Relaxed surfaces of Rb2ZnSiH6 (R-3m)

Miller indices refer to the conventional cell with roughly a = 6.0 Å, c = 37.2 Å. A slab's termination, or an adsorbate's site, needn't be the most stable one. Unless it was free, the lattice is the bulk crystal's, which may come from another functional.

A (0001) slab (12 H, 4 Rb, 2 Si and 2 Zn atoms), relaxed in r2SCAN:
20
Lattice="6.0252 0 0 -3.0126 5.218 0 0 0 26.7115" pbc="T T F"
H 1.161 0.67 7.935
H 4.864 0.67 7.935
H 3.013 3.877 7.935
Si 0 0 8.635
Rb 0 3.479 9.557
Zn 0 0 11.038
H 0 1.521 11.637
H -1.696 4.458 11.637
H 1.696 4.458 11.637
Rb 3.013 1.739 12.29
Rb 0 0 14.421
H 3.013 0.219 15.075
H 1.696 2.5 15.075
H 4.33 2.5 15.075
Zn 3.013 1.739 15.674
Rb 0 3.479 17.155
Si 3.013 1.739 18.077
H 1.851 1.069 18.776
H 4.174 1.069 18.776
H 3.013 3.08 18.776

A (01-12) slab (36 H, 12 Rb, 6 Si and 6 Zn atoms), relaxed in r2SCAN:
60
Lattice="6.0252 0 0 0 12.8776 0 0 0 28.8754" pbc="T T F"
H 1.162 12.537 7.683
H 4.863 12.537 7.683
H 0 3.576 8.32
Rb 0 9.212 8.311
Rb 3.013 4.068 8.428
Si 0 0.158 8.512
H 1.667 6.912 8.648
H 4.359 6.912 8.648
H 3.013 10.348 8.727
Zn 0 2.385 9.432
Zn 3.013 7.209 9.518
H 0 11.937 9.566
Si 3.013 9.559 10.028
H 1.314 2.595 10.391
H 4.711 2.595 10.391
Rb 3.013 0.3 10.551
H 1.855 10.262 10.697
H 4.171 10.262 10.697
Rb 0 5.475 10.78
H 3.013 6.168 10.776
H 3.013 1.533 13.118
Rb 0 2.214 13.174
Rb 3.013 7.381 13.275
H 1.855 10.33 13.298
H 4.171 10.33 13.298
H 1.317 5.01 13.568
H 4.708 5.01 13.568
H 0 8.397 13.601
Si 3.013 11.048 13.944
Zn 3.013 0.524 14.386
Zn 0 5.306 14.49
Si 0 7.659 14.931
H 1.695 0.82 15.307
H 4.33 0.82 15.307
H 3.013 10.311 15.274
H 1.158 8.378 15.578
H 4.867 8.378 15.578
Rb 0 11.327 15.601
Rb 3.013 3.616 15.702
H 0 4.297 15.757
Rb 3.013 0.354 18.095
H 0 12.54 18.099
H 1.158 8.445 18.179
H 4.867 8.445 18.179
Rb 0 5.53 18.325
H 1.698 3.235 18.484
H 4.327 3.235 18.484
Si 0 9.148 18.848
H 3.013 6.771 19.309
Zn 3.013 3.445 19.444
Zn 0 11.498 19.357
H 0 8.359 20.148
H 1.346 11.795 20.227
H 4.679 11.795 20.227
Rb 0 1.762 20.447
Si 3.013 5.672 20.363
H 3.013 2.254 20.556
Rb 3.013 9.496 20.564
H 1.851 6.171 21.192
H 4.175 6.171 21.192

A (01-18) slab (36 H, 12 Rb, 6 Si and 6 Zn atoms), relaxed in r2SCAN with the first 32 atoms held:
60
Lattice="6.0252 0 0 0 18.6373 0 0 0 30.6436" pbc="T T F"
Si 3.013 13.605 12.398
H 3.013 12.135 12.75
Zn 3.013 4.808 12.983
Rb 0 7.163 13.012
Rb 0 2.702 13.235
H 3.013 3.288 13.572
H 3.013 16.72 13.6
Rb 0 17.306 13.938
Rb 0 12.845 14.16
Zn 3.013 15.201 14.189
H 3.013 7.873 14.422
Si 3.013 6.403 14.774
H 1.153 9.731 14.893
H 4.872 9.731 14.893
H 1.691 15.011 15.123
H 4.334 15.011 15.123
H 1.322 1.101 15.52
H 4.703 1.101 15.52
H 1.859 6.382 15.751
H 4.166 6.382 15.751
Si 0 9.709 15.87
H 0 8.239 16.222
Zn 0 0.912 16.455
Rb 3.013 3.267 16.484
Rb 3.013 17.444 16.706
H 0 18.029 17.043
H 0 12.825 17.072
Rb 3.013 13.411 17.409
Rb 3.013 8.95 17.631
Zn 0 11.305 17.66
H 0 3.978 17.893
Si 0 2.508 18.245
H 1.172 17.24 8.184
H 4.853 17.24 8.184
Si 0 17.418 9.114
H 0 16.044 9.772
H 0 2.08 10.232
Rb 3.013 2.481 10.536
Zn 0 0.529 10.75
Rb 3.013 16.862 10.756
H 1.852 13.614 11.428
H 4.173 13.614 11.428
H 1.315 0.36 11.731
H 4.71 0.36 11.731
H 1.66 5.027 12.109
H 4.365 5.027 12.109
H 1.352 11.086 18.534
H 4.673 11.086 18.534
H 1.698 15.753 18.913
H 4.327 15.753 18.913
H 1.16 2.498 19.216
H 4.865 2.498 19.216
Zn 3.013 15.584 19.894
Rb 0 17.888 19.887
Rb 0 13.631 20.108
H 3.013 14.033 20.412
H 3.013 0.069 20.871
Si 3.013 17.332 21.529
H 1.84 17.51 22.459
H 4.185 17.51 22.459

A (01-15) slab (36 H, 12 Rb, 6 Si and 6 Zn atoms), relaxed in r2SCAN with the first 32 atoms held:
60
Lattice="6.0252 0 0 3.0126 15.1447 0 0 0 30.3186" pbc="T T F"
H 3.013 1.277 12.189
H 1.153 3.193 12.222
H 4.872 3.193 12.222
Rb 3.013 11.116 12.219
H 6.025 11.763 12.413
Si 6.025 15.071 12.869
Si 6.025 3.396 13.178
H 6.025 6.704 13.634
H 1.859 0.13 13.825
H 4.166 0.13 13.825
Rb 3.013 7.351 13.828
H 6.025 2.045 13.858
Zn 6.025 5.359 14.555
H 4.334 10.082 14.811
H 7.716 10.082 14.811
Rb 3.013 3.06 15.067
Rb 6.025 12.411 15.252
H 1.322 5.389 15.508
H 4.703 5.389 15.508
Zn 3.013 10.112 15.764
H 1.859 0.196 16.494
H 4.166 0.196 16.494
Rb 6.025 8.119 16.491
H 3.013 13.425 16.461
H 3.013 8.767 16.685
Si 3.013 12.075 17.141
Si 3.013 0.399 17.45
H 3.013 3.707 17.906
Rb 6.025 4.355 18.1
H 4.166 12.278 18.097
H 7.884 12.278 18.097
H 6.025 14.194 18.129
H 1.842 5.848 8.339
H 4.184 5.848 8.339
Si 3.013 6.274 9.189
H 3.013 9.758 9.382
Rb 6.025 10.322 9.642
H 3.013 5.121 10.187
Zn 3.013 8.409 10.295
H 4.677 13.069 10.574
H 7.374 13.069 10.574
Rb 6.025 6.237 10.87
Rb 6.025 0.166 11.072
H 1.699 8.494 11.286
H 4.326 8.494 11.286
Zn 6.025 13.109 11.484
Zn 3.013 2.362 18.835
H 4.711 6.976 19.032
H 7.339 6.976 19.032
Rb 6.025 0.159 19.246
Rb 3.013 9.234 19.448
H 1.664 2.401 19.744
H 4.361 2.401 19.744
Zn 6.025 7.062 20.024
H 6.025 10.35 20.131
Rb 3.013 5.148 20.677
H 6.025 5.712 20.937
Si 6.025 9.196 21.13
H 4.854 9.623 21.98
H 7.196 9.623 21.98
